Relaxed structures: PdAgF4

Films of PdAgF4 with (100) faces were cut to different thicknesses. Each has the bulk's composition, and bare surfaces. Indices refer to the conventional cell of the ordered crystal (C2/m). On the tetragonal axes of the simpler crystal in which Pd and Ag aren't told apart, (100) is of the type {110}. The in-plane lattice was held at the bulk's, and all atoms relaxed.

The (100) surface of PdAgF4 (C2/m), 3.6 Å film, relaxed in PBEsol:
6
Lattice="7.1016 0 0 0 3.4197 0 0 0 15.4475" pbc="T T F"
F 0 0.038 6.534
Pd 0 1.632 7.724
F 1.985 1.632 7.724
F 5.116 1.632 7.724
Ag 3.551 3.342 7.724
F 0 3.227 8.914

The (100) surface of PdAgF4 (C2/m), 7.1 Å film, relaxed in PBEsol:
12
Lattice="7.1016 0 0 0 3.4197 0 0 0 19.0172" pbc="T T F"
F 0 0.02 6.43
Pd 0 1.664 7.577
F 1.965 1.661 7.588
F 5.137 1.661 7.588
Ag 3.551 3.374 7.815
F 0 3.295 8.83
F 3.551 3.312 10.187
Ag 0 3.232 11.202
F 1.586 1.526 11.429
Pd 3.551 1.522 11.44
F 5.516 1.526 11.429
F 3.551 3.167 12.587

The (100) surface of PdAgF4 (C2/m), 10.7 Å film, relaxed in PBEsol:
18
Lattice="7.1016 0 0 0 3.4197 0 0 0 22.5868" pbc="T T F"
F 0 0.038 6.483
Pd 0 1.681 7.634
F 1.966 1.68 7.62
F 5.135 1.68 7.62
Ag 3.551 3.393 7.721
F 0 3.311 8.886
F 3.551 3.329 10.084
F 1.596 1.555 11.293
Pd 3.551 1.555 11.293
F 5.506 1.555 11.293
Ag 0 3.265 11.293
F 3.551 3.2 12.503
F 0 3.218 13.7
Ag 3.551 3.136 14.866
Pd 0 1.428 14.952
F 1.966 1.43 14.967
F 5.135 1.43 14.967
F 0 3.071 16.104

The (100) surface of PdAgF4 (C2/m), 14.3 Å film, relaxed in PBEsol:
24
Lattice="7.1016 0 0 0 3.4197 0 0 0 26.1564" pbc="T T F"
F 0 0.043 6.456
Pd 0 1.686 7.607
F 1.967 1.683 7.603
F 5.134 1.683 7.603
Ag 3.551 3.396 7.753
F 0 3.314 8.865
F 3.551 3.335 10.127
Ag 0 3.273 11.228
F 1.596 1.564 11.323
Pd 3.551 1.563 11.342
F 5.506 1.564 11.323
F 3.551 3.211 12.553
F 0 3.24 13.603
Pd 0 1.469 14.815
F 1.955 1.468 14.833
F 5.147 1.468 14.833
Ag 3.551 3.178 14.928
F 0 3.117 16.029
F 3.551 3.138 17.292
Ag 0 3.056 18.403
Pd 3.551 1.346 18.549
F 1.584 1.349 18.553
F 5.518 1.349 18.553
F 3.551 2.988 19.7
